Relaxed structures: KTaO3/Ca0.5Pb0.5SnO3 on SrSn0.25Ti0.75O3(001)

Each layer is strained to the substrate's lattice, and an alloy is one ordered cell. In a superlattice, the layers' middles were held while the interfaces relaxed.

Bulk KTaO3, strained in its (001) plane, started from a⁻a⁻c⁻ tilts (KTaO3), relaxed in r2SCAN:
{"group": "P4/mmm", "cell": {"a": 3.941, "c": 4.008}, "sites": [["K", "1b", 0, 0, 0.5], ["O", "1d", 0.5, 0.5, 0.5], ["O", "2f", 0, 0.5, 0], ["Ta", "1c", 0.5, 0.5, 0]]}

Bulk Ca0.5Pb0.5SnO3, strained in its (001) plane, started from a⁻a⁻c⁺ tilts (Ca0.5Pb0.5SnO3), relaxed in r2SCAN:
{"group": "P2_1/m", "cell": {"a": 5.573, "b": 8.169, "c": 5.573, "beta": 90.0}, "sites": [["Ca", "2e", 0.4919, 0.25, 0.0385], ["O", "2e", 0.0882, 0.75, 0.9979], ["O", "2e", 0.433, 0.75, 0.5363], ["O", "4f", 0.2083, 0.039, 0.2907], ["O", "4f", 0.3042, 0.0449, 0.8028], ["Pb", "2e", 0.0051, 0.25, 0.524], ["Sn", "2a", 0, 0, 0], ["Sn", "2d", 0.5, 0, 0.5]]}

Bulk Ca0.5Pb0.5SnO3, strained in its (001) plane, started from a⁻a⁻c⁻ tilts (Ca0.5Pb0.5SnO3), relaxed in r2SCAN:
{"group": "P2/c", "cell": {"a": 5.573, "b": 5.573, "c": 8.231, "beta": 90.42}, "sites": [["Ca", "2f", 0.5, 0.4906, 0.25], ["O", "2e", 0, 0.4508, 0.25], ["O", "2f", 0.5, 0.0661, 0.25], ["O", "4g", 0.1997, 0.1992, 0.5223], ["O", "4g", 0.3114, 0.3114, 0.9725], ["Pb", "2e", 0, 0.0082, 0.25], ["Sn", "2c", 0, 0.5, 0], ["Sn", "2d", 0.5, 0, 0]]}

A superlattice of the two layers (5 Ca, 13 K, 72 O, 6 Pb, 11 Sn and 13 Ta atoms), relaxed in r2SCAN:
120
Lattice="5.573 0 0 0 5.573 0 0 0 48.5183" pbc="T T T"
Sn 0 5.566 0.016
O 4.285 4.021 0.217
O 3.97 1.231 0.313
Pb 5.561 2.699 2.042
O 2.516 2.951 2.034
Ca 2.767 5.396 2
O 0.399 5.54 2.071
O 3.841 1.076 3.724
O 4.439 3.913 3.839
Sn 5.548 0.004 4.096
Sn 2.783 2.789 4.085
O 1.112 1.662 4.336
O 1.701 4.496 4.422
O 5.086 0.031 6.132
Ca 2.742 0.207 6.128
O 3.142 2.574 6.125
Pb 0.018 2.917 6.119
O 1.695 4.474 7.802
O 1.161 1.62 7.851
Sn 0 0 8.169
Sn 2.787 2.787 8.169
O 3.878 1.099 8.535
O 4.412 3.953 8.487
Pb 5.544 2.653 10.211
O 2.413 2.989 10.211
Ca 2.831 5.358 10.211
O 0.491 5.561 10.211
O 3.878 1.099 11.887
O 4.412 3.953 11.935
Sn 0 0 12.253
Sn 2.787 2.787 12.253
O 1.161 1.62 12.572
O 1.695 4.474 12.62
O 5.082 0.012 14.296
Ca 2.742 0.215 14.296
O 3.16 2.584 14.296
Pb 0.029 2.92 14.296
O 1.698 4.487 15.994
O 1.136 1.639 16.05
Sn 5.55 0.001 16.32
Sn 2.792 2.784 16.326
O 4.426 3.931 16.603
O 3.845 1.074 16.673
O 0.415 0.002 18.353
Pb 0.003 2.659 18.389
O 2.476 2.965 18.361
Ca 2.761 5.367 18.355
O 3.882 1.07 20.071
O 4.456 3.873 20.342
Sn 2.777 2.745 20.413
Sn 0.009 5.556 20.4
O 1.084 1.669 20.596
O 1.635 4.395 20.56
Pb 0.03 2.873 22.377
K 2.79 0.025 22.479
O 5.468 0.016 22.522
O 2.937 2.74 22.521
O 1.399 4.181 24.447
Ta 0 0.026 24.494
O 1.407 1.402 24.474
Ta 2.807 2.801 24.499
O 4.186 4.195 24.55
O 4.203 1.412 24.573
K 2.793 0.008 26.505
K 0.011 2.797 26.508
O 2.767 2.798 26.497
O 0.041 5.571 26.498
Ta 0.008 0.004 28.492
O 1.4 1.398 28.502
O 4.186 1.398 28.481
Ta 2.791 2.791 28.494
O 1.401 4.184 28.506
O 4.186 4.184 28.485
K 2.79 0.002 30.492
O 5.571 0.003 30.49
K 0.003 2.789 30.492
O 2.795 2.788 30.49
Ta 0 0 32.485
O 1.392 1.394 32.485
O 4.179 1.392 32.486
Ta 2.787 2.787 32.485
O 1.394 4.181 32.485
O 4.181 4.179 32.486
O 0.001 0 34.489
K 2.786 0 34.489
K 0 2.786 34.489
O 2.786 2.787 34.489
Ta 0 0 36.494
O 1.392 1.394 36.494
O 4.179 1.392 36.493
Ta 2.787 2.787 36.494
O 1.394 4.181 36.494
O 4.181 4.179 36.493
K 2.787 0 38.498
O 5.572 0 38.498
K 0 2.787 38.498
O 2.787 2.786 38.498
Ta 0.003 0.002 40.515
O 1.396 1.397 40.495
O 4.18 1.397 40.506
Ta 2.787 2.789 40.485
O 1.396 4.181 40.493
O 4.18 4.18 40.504
O 0.021 0.001 42.499
K 2.789 0.005 42.5
K 0.005 2.792 42.5
O 2.77 2.794 42.505
Ta 0 0.011 44.535
O 1.403 1.402 44.528
O 4.185 1.408 44.463
Ta 2.799 2.794 44.474
O 1.4 4.182 44.54
O 4.178 4.186 44.475
K 2.785 0.015 46.492
O 5.487 0.019 46.475
K 0.011 2.815 46.491
O 2.889 2.767 46.534
O 1.268 1.563 48.472
Ta 2.754 2.779 48.488
O 1.589 4.322 48.454
